Relaxed structures: Ti5Ge3 on GaP(001)

The contact is strained to fit the semiconductor's face, in one or more orientations, and the learned potential PET-MAD chose the terminations. DFT then relaxed each cell, with the semiconductor's middle held.

A periodic cell with two interfaces (Ga72Ge42P80Ti93), relaxed in r2SCAN:
287
Lattice="7.7075 0 0 0 15.4149 0 -2.0225 3.6087 43.9628" pbc="T T T"
P 0 1.927 0.681
P 3.854 1.927 0.681
P 0 5.781 0.681
P 3.854 5.781 0.681
P 0 9.634 0.681
P 3.854 9.634 0.681
P 0 13.488 0.681
P 3.854 13.488 0.681
Ga 1.927 1.927 2.044
Ga 5.781 1.927 2.044
Ga 1.927 5.781 2.044
Ga 5.781 5.781 2.044
Ga 1.927 9.634 2.044
Ga 5.781 9.634 2.044
Ga 1.927 13.488 2.044
Ga 5.781 13.488 2.044
P 1.927 3.854 3.406
P 5.781 3.854 3.406
P 1.927 7.708 3.406
P 5.781 7.708 3.406
P 1.927 11.561 3.406
P 5.781 11.561 3.406
P 1.927 15.415 3.406
P 5.781 15.415 3.406
Ga 0 3.854 4.769
Ga 3.854 3.854 4.769
Ga 0 7.707 4.769
Ga 3.854 7.707 4.769
Ga 0 11.561 4.769
Ga 3.854 11.561 4.769
Ga 0 15.415 4.769
Ga 3.854 15.415 4.769
P -0.005 1.93 6.106
P 3.807 1.905 6.086
P 3.827 5.793 6.131
P 0.027 9.626 6.117
P 3.834 9.637 6.148
P 0.005 5.784 6.176
P 0.062 13.488 6.151
P 3.85 13.492 6.168
Ga 5.742 1.894 7.388
Ga 5.808 9.666 7.442
Ga 1.905 1.829 7.474
Ga 5.743 5.824 7.495
Ga 5.824 13.449 7.465
Ga 1.942 5.833 7.566
Ga 1.904 9.636 7.551
Ga 1.952 13.447 7.628
P 5.46 3.809 8.666
P 5.801 15.404 8.748
P 1.973 3.774 8.842
P 5.7 7.775 8.822
P 5.88 11.558 8.836
P 1.945 11.496 9.006
P 1.801 15.453 9.007
P 1.993 7.727 9.058
Ga 3.955 15.705 10.137
Ga -0.104 7.657 10.182
Ga 3.997 11.141 10.227
Ga 3.92 3.223 10.442
Ga 6.839 3.221 10.387
Ga 3.956 8.347 10.416
Ga -0.053 11.37 10.457
Ti 1.579 1.881 10.711
Ga 7.003 15.962 10.7
Ti 1.42 4.73 10.916
P 3.637 13.48 11.206
P 6.94 5.647 11.281
P -0.214 8.621 12.356
P -0.233 13.502 12.441
Ti 5.185 1.925 12.517
P 2.999 5.823 12.473
Ti 4.972 9.653 12.515
P 0.123 3.084 12.63
P 2.689 10.848 12.625
Ti 5.161 12.207 12.627
Ti 5.194 14.775 12.645
P 2.795 16.136 12.576
Ti 5.313 4.468 12.723
Ti 5.294 7.06 12.669
Ti 0.304 11.027 13.019
Ti 2.545 3.296 13.082
Ti 2.214 13.44 13.237
Ti 0.385 15.981 13.169
Ti 2.279 8.419 13.265
Ti 0.588 5.691 13.451
Ti -0.585 8.305 14.813
Ge 4.366 8.344 14.813
Ge 6.077 10.87 14.776
Ge 4.317 13.484 14.842
Ge 6.078 16.078 14.828
Ti -0.594 3.22 14.9
Ge 4.402 3.164 14.857
Ti 3.386 5.751 14.884
Ge 6.118 5.776 14.879
Ti 3.364 10.914 14.913
Ti -0.631 13.493 14.873
Ti 3.348 16.04 14.889
Ti 2.32 3.207 16.448
Ti 2.327 8.313 16.436
Ti 0.433 10.91 16.39
Ti 0.443 5.764 16.487
Ti 2.299 13.476 16.461
Ti 0.417 16.038 16.452
Ti 5.22 1.906 17.039
Ti 5.225 4.479 17.034
Ti 5.224 7.061 17.02
Ti 5.227 9.626 17.003
Ti 5.226 12.184 16.995
Ti 5.223 14.758 17.01
Ge -0.133 3.189 17.411
Ge 2.885 5.759 17.399
Ge -0.128 8.345 17.354
Ge 2.87 10.898 17.406
Ge -0.141 13.467 17.379
Ge 2.867 16.051 17.399
Ge 3.708 3.197 18.821
Ge 6.723 5.765 18.824
Ge 3.716 8.34 18.808
Ge 6.738 10.908 18.787
Ge 3.717 13.466 18.804
Ge 6.73 16.034 18.82
Ti 1.367 1.909 19.188
Ti 1.369 4.479 19.187
Ti 1.367 7.051 19.168
Ti 1.363 9.616 19.167
Ti 1.365 12.19 19.17
Ti 1.368 14.755 19.177
Ti 6.155 3.197 19.749
Ti 4.278 5.767 19.748
Ti 6.167 8.338 19.717
Ti 4.292 10.903 19.738
Ti 6.161 13.469 19.731
Ti 4.28 16.036 19.748
Ti -0.504 5.763 21.348
Ge 2.233 5.762 21.349
Ge 0.485 8.33 21.336
Ti 3.225 8.329 21.333
Ti -0.503 10.903 21.328
Ge 2.24 10.901 21.333
Ge 0.487 13.473 21.337
Ti 3.226 13.473 21.329
Ge 0.482 3.194 21.355
Ti 3.228 3.194 21.353
Ti -0.503 16.038 21.353
Ge 2.241 16.04 21.351
Ti 6.148 8.327 22.933
Ti 4.275 10.906 22.942
Ti 6.148 13.477 22.926
Ti 6.154 3.193 22.967
Ti 4.266 5.761 22.958
Ti 4.274 16.04 22.965
Ti 1.355 4.475 23.526
Ti 1.353 7.046 23.512
Ti 1.355 9.615 23.5
Ti 1.358 12.186 23.499
Ti 1.359 14.758 23.513
Ti 1.359 17.325 23.523
Ge 3.709 13.475 23.849
Ge 3.703 3.188 23.885
Ge -0.995 5.759 23.875
Ge 3.701 8.333 23.855
Ge -0.979 10.905 23.868
Ge -0.981 16.039 23.893
Ge -0.143 3.182 25.328
Ge 2.86 5.756 25.315
Ge -0.16 8.342 25.282
Ge 2.857 10.894 25.279
Ge -0.164 13.469 25.265
Ge 2.861 16.05 25.321
Ti 5.206 9.62 25.64
Ti 5.203 12.19 25.643
Ti 5.204 4.464 25.675
Ti 5.2 7.054 25.652
Ti 5.206 14.757 25.677
Ti 5.215 17.324 25.694
Ti 0.409 5.779 26.224
Ti 2.291 8.329 26.195
Ti 2.279 13.465 26.159
Ti 2.304 3.201 26.257
Ti 0.411 10.913 26.267
Ti 0.411 16.015 26.277
Ti -0.711 13.467 27.74
Ti 3.331 5.762 27.843
Ge 6.064 5.755 27.809
Ti -0.676 8.362 27.79
Ge 4.304 8.369 27.814
Ti 3.25 10.921 27.808
Ge 6.03 10.902 27.848
Ge 4.252 13.451 27.803
Ti -0.566 3.182 27.86
Ge 4.338 3.165 27.888
Ti 3.282 16.027 27.87
Ge 6.072 16.057 27.899
Ti 2.017 13.396 29.2
Ti 2.148 8.487 29.272
Ti 0.428 5.834 29.37
Ti 2.238 3.103 29.48
Ti 0.194 11.021 29.777
Ti 0.229 15.844 29.836
Ti 5.315 4.461 30.007
Ti 5.223 7.079 29.953
Ti 5.11 9.676 30.034
Ti 5.026 12.173 29.996
Ti 5.03 14.709 29.965
P -0.388 13.417 30.121
P 2.772 6.046 30.221
P -0.221 8.491 30.176
P 2.723 10.977 30.238
Ti 5.183 17.222 30.194
P -0.167 2.976 30.305
P 2.723 15.762 30.265
P -0.89 5.785 31.421
P 3.7 3.305 31.453
Ga 3.407 8.198 31.549
Ti 1.113 7.138 31.899
Ga -1.347 11.198 32.148
Ga -1.319 15.442 32.168
Ga 1.316 11.197 32.349
Ga 1.328 15.246 32.335
Ga 1.605 3.507 32.457
Ga 5.634 3.863 32.71
Ga 5.552 7.436 32.695
P 5.8 13.308 33.377
P 1.814 9.179 33.54
P 1.863 13.228 33.515
P 1.631 5.51 33.732
P 5.814 9.472 33.763
P 1.812 17.027 33.807
P 5.816 17.172 33.753
P 5.469 5.627 34.175
Ga 3.852 13.261 34.849
Ga 3.734 9.41 34.989
Ga -0.05 13.249 34.95
Ga -0.001 9.361 35.133
Ga 3.812 17.083 35.06
Ga -0.059 17.1 35.215
Ga -0.164 5.521 35.253
Ga 3.465 5.521 35.263
P 3.775 11.36 36.341
P -0.056 11.349 36.41
P -0.088 15.113 36.449
P 3.799 15.123 36.378
P 3.699 3.555 36.507
P -0.1 7.478 36.535
P 3.682 7.526 36.479
P -0.115 3.592 36.567
Ga 5.639 7.468 37.828
Ga 1.866 11.339 37.786
Ga 5.695 11.318 37.772
Ga 1.863 15.153 37.79
Ga 5.69 15.153 37.81
Ga 1.812 3.592 37.881
Ga 5.638 3.608 37.854
Ga 1.812 7.483 37.874
P 1.831 5.536 39.194
P 5.685 5.536 39.194
P 1.831 9.389 39.194
P 5.685 9.389 39.194
P 1.831 13.243 39.194
P 5.685 13.243 39.194
P 1.831 17.097 39.194
P 5.685 17.097 39.194
Ga -0.096 5.536 40.557
Ga 3.758 5.536 40.557
Ga -0.096 9.389 40.557
Ga 3.758 9.389 40.557
Ga -0.096 13.243 40.557
Ga 3.758 13.243 40.557
Ga -0.096 17.097 40.557
Ga 3.758 17.097 40.557
P -0.096 3.609 41.919
P 3.758 3.609 41.919
P -0.096 7.462 41.919
P 3.758 7.462 41.919
P -0.096 11.316 41.919
P 3.758 11.316 41.919
P -0.096 15.17 41.919
P 3.758 15.17 41.919
Ga 1.831 3.609 43.282
Ga 5.685 3.609 43.282
Ga 1.831 7.462 43.282
Ga 5.685 7.462 43.282
Ga 1.831 11.316 43.282
Ga 5.685 11.316 43.282
Ga 1.831 15.17 43.282
Ga 5.685 15.17 43.282

A periodic cell with two interfaces (Ga64Ge42P71Ti94), relaxed in r2SCAN:
271
Lattice="3.8537 3.8537 0 -15.4149 15.4149 0 -3.726 1.7415 41.2867" pbc="T T T"
P 0 1.927 0.681
P -3.854 5.781 0.681
P 0 5.781 0.681
P -7.708 9.634 0.681
P -3.854 9.634 0.681
P -11.561 13.488 0.681
P -7.708 13.488 0.681
P -11.561 17.342 0.681
Ga -1.927 1.927 2.044
Ga -5.781 5.781 2.044
Ga -1.927 5.781 2.044
Ga -9.634 9.634 2.044
Ga -5.781 9.634 2.044
Ga -13.488 13.488 2.044
Ga -9.634 13.488 2.044
Ga -13.488 17.342 2.044
P -1.927 3.854 3.406
P 1.927 3.854 3.406
P -5.781 7.707 3.406
P -1.927 7.708 3.406
P -9.634 11.561 3.406
P -5.781 11.561 3.406
P -13.488 15.415 3.406
P -9.634 15.415 3.406
Ga -3.854 3.854 4.769
Ga 0 3.854 4.769
Ga -7.707 7.707 4.769
Ga -3.854 7.707 4.769
Ga -11.561 11.561 4.769
Ga -7.708 11.561 4.769
Ga -15.415 15.415 4.769
Ga -11.561 15.415 4.769
P -0.031 1.941 6.114
P -3.882 5.78 6.119
P -0.08 5.774 6.117
P -7.599 9.642 6.126
P -3.795 9.643 6.122
P -11.573 17.349 6.13
P -11.532 13.488 6.165
P -7.644 13.489 6.177
Ga -1.993 1.92 7.399
Ga -5.763 5.816 7.529
Ga -2.005 5.816 7.501
Ga -9.484 9.67 7.512
Ga -5.659 9.707 7.524
Ga -13.498 13.458 7.5
Ga -13.517 17.387 7.462
Ga -9.588 13.45 7.573
P -2.2 3.824 8.775
P -13.671 15.472 8.775
P 1.81 3.904 8.867
P -5.604 7.746 8.889
P -2.047 7.731 8.901
P -5.492 11.626 8.899
P -9.534 15.404 8.882
P -9.296 11.538 8.968
Ga -11.661 15.427 9.832
Ga -0.284 3.971 10.237
Ga -7.373 8.189 10.263
Ti -2.19 2.032 10.407
Ga -7.299 11.915 10.396
Ga -15.411 15.829 10.377
Ga -0.51 7.283 10.53
Ga -3.827 7.723 10.476
Ga -10.769 10.87 10.665
P -11.301 17.366 11.177
P -11.541 13.588 11.332
Ti -9.317 15.314 11.47
P -3.729 5.808 12.221
P -4.043 9.619 12.188
P -9.03 10.706 12.425
P 1.343 4.754 12.545
Ti -1.132 5.3 12.47
Ti -6.562 10.164 12.547
Ti -0.347 2.416 12.643
Ti -8.438 8.253 12.578
P -13.998 16.225 12.625
Ti -3.112 3.372 12.746
Ti -5.722 7.283 12.828
Ti -2.089 8.144 12.938
Ti -7.332 13.095 12.87
Ti -13.471 13.754 12.893
Ti -11.603 15.607 12.858
Ti -12.405 18.502 13.105
Ti -10.668 12.426 13.22
Ti -3.54 5.645 14.723
Ge -0.866 6.727 14.745
Ge -6.804 8.676 14.716
Ti -4.048 9.806 14.696
Ge -5.983 11.724 14.744
P -8.893 12.947 14.744
Ti -9.201 15.286 14.722
Ge -1.482 3.764 14.753
Ti -8.687 10.549 14.837
Ti 1.145 4.909 14.923
Ge -11.906 14.041 14.937
Ti -13.837 15.955 14.996
Ge -11.149 17.119 14.955
Ti -5.414 7.465 16.436
Ti -0.26 2.389 16.543
Ti -2.142 8.065 16.454
Ti -7.268 13.192 16.499
Ti -10.542 12.637 16.551
Ti -12.45 18.409 16.632
Ti -3.12 3.31 16.892
Ti -8.303 8.369 16.938
Ti -6.378 10.285 16.922
Ti -1.199 5.245 16.971
Ti -13.437 13.627 17.087
Ti -11.481 15.525 17.084
Ge -3.745 5.826 17.312
Ge -3.824 9.706 17.294
Ge -8.898 10.899 17.422
Ge -8.918 14.946 17.392
Ge 1.322 4.663 17.471
Ge -14.02 16.158 17.519
Ge -1.196 3.282 18.848
Ge -1.21 7.2 18.806
Ge -6.324 8.381 18.791
Ge -6.389 12.276 18.811
Ge -11.462 13.538 18.897
Ge -11.528 17.478 18.93
Ti -5.71 5.86 19.169
Ti -3.772 7.776 19.175
Ti -8.917 12.928 19.195
Ti -10.837 10.983 19.255
Ti -15.987 16.172 19.306
Ti -14.069 18.116 19.311
Ti -4.703 10.616 19.645
Ti -2.847 4.971 19.666
Ti -7.987 10.016 19.745
Ti 0.405 5.54 19.78
Ti -13.114 15.21 19.805
Ti -9.852 15.799 19.762
Ti -0.939 3.053 21.431
Ge -4.192 6.279 21.369
Ti -1.477 7.422 21.385
Ti -6.071 8.156 21.359
Ge -3.357 9.303 21.356
Ge -9.307 11.438 21.402
Ti -6.608 12.567 21.376
Ge -8.514 14.423 21.417
Ti -11.208 13.286 21.455
Ge -14.466 16.583 21.469
Ti -11.761 17.736 21.473
Ge -13.643 19.618 21.462
Ti -4.704 10.66 23.04
Ti -2.842 4.946 23.079
Ti 0.418 5.527 23.133
Ti -7.974 10.084 23.079
Ti -13.11 15.218 23.139
Ti -9.841 15.802 23.108
Ti -5.705 5.879 23.542
Ti -3.771 7.802 23.538
Ti -10.839 11.015 23.576
Ti -8.912 12.943 23.605
Ti -15.981 16.158 23.634
Ti -14.056 18.102 23.63
Ge -6.299 8.417 23.924
Ge -6.365 12.326 23.933
Ge -1.193 3.276 24.008
Ge -1.238 7.205 23.965
Ge -11.446 13.541 24.031
Ge -11.505 17.462 24.02
Ge -3.751 5.863 25.397
Ge -3.809 9.761 25.38
Ge -8.883 10.978 25.413
Ge -8.921 14.919 25.447
Ge -14.016 16.147 25.443
Ge -14.094 20.064 25.462
Ti -1.222 5.242 25.827
Ti -8.25 8.438 25.758
Ti -6.335 10.371 25.773
Ti -3.157 3.329 25.865
Ti -13.406 13.596 25.886
Ti -11.466 15.497 25.88
Ti -5.417 7.523 26.288
Ti -2.142 8.129 26.289
Ti -7.277 13.201 26.274
Ti -12.426 18.402 26.316
Ti -10.486 12.664 26.416
Ti -15.703 17.801 26.375
Ti -4.018 9.979 27.942
Ti 1.023 4.904 27.99
Ti -3.589 5.637 27.959
Ge -0.894 6.743 28.006
Ge -6.775 8.88 27.965
Ti -8.644 10.772 27.961
Ge -5.85 11.887 27.951
Ti -9.246 15.21 27.988
Ti -13.78 15.874 27.967
Ge -11.146 17.08 28.032
Ge -1.627 3.779 28.061
Ge -11.86 13.977 28.097
Ti -7.581 13.257 29.213
Ti -12.596 18.585 29.585
Ti -5.414 7.605 29.706
Ti -2.32 7.983 29.718
Ti -10.772 12.33 29.947
Ti -15.873 17.969 30.013
Ti -3.279 3.392 30.138
Ti -8.253 8.434 30.17
Ti -6.294 10.409 30.153
Ti -13.459 13.664 30.158
P -14.154 16.324 30.247
Ti -1.372 5.354 30.321
Ti -11.606 15.618 30.29
P -3.855 5.881 30.408
P -3.882 9.693 30.398
P -8.56 11.208 30.405
P -9.095 14.866 30.405
P -14.309 20.201 30.451
P -15.363 13.919 31.543
Ti -7.723 13.199 31.819
Ti -3.858 7.747 32.085
Ga -6.523 7.83 32.142
Ga -4.924 3.717 32.207
Ga -2.118 3.601 32.425
Ga -10 11.465 32.437
Ga -13.32 19.035 32.443
Ga -9.167 7.675 32.504
Ga -13.014 15.15 32.52
Ga -10.225 15.25 32.567
P -5.643 5.701 33.534
P -1.815 5.661 33.657
P -5.568 9.505 33.714
P -9.573 9.581 33.836
P -9.469 13.33 33.79
P -17.207 17.127 33.806
P -13.48 17.094 33.825
P -13.351 13.243 33.879
Ga -3.76 5.614 35.08
Ga 0.079 5.583 35.12
Ga -3.631 9.439 35.118
Ga -7.503 9.464 35.126
Ga -11.453 13.275 35.201
Ga -7.582 13.308 35.223
Ga -15.337 17.147 35.204
Ga -11.493 17.178 35.156
P -3.726 3.668 36.518
P -7.58 7.522 36.518
P -3.726 7.522 36.518
P -11.434 11.376 36.518
P -7.58 11.376 36.518
P -15.287 15.23 36.518
P -11.434 15.23 36.518
P -15.287 19.083 36.518
Ga -1.799 3.668 37.88
Ga -5.653 7.522 37.88
Ga -1.799 7.522 37.88
Ga -9.507 11.376 37.88
Ga -5.653 11.376 37.88
Ga -13.36 15.23 37.88
Ga -9.507 15.23 37.88
Ga -13.36 19.083 37.88
P -5.653 5.595 39.243
P -1.799 5.595 39.243
P -9.507 9.449 39.243
P -5.653 9.449 39.243
P -13.36 13.303 39.243
P -9.507 13.303 39.243
P -17.214 17.156 39.243
P -13.36 17.156 39.243
Ga -3.726 5.595 40.605
Ga 0.128 5.595 40.605
Ga -7.58 9.449 40.605
Ga -3.726 9.449 40.605
Ga -11.434 13.303 40.605
Ga -7.58 13.303 40.605
Ga -15.287 17.156 40.605
Ga -11.434 17.156 40.605
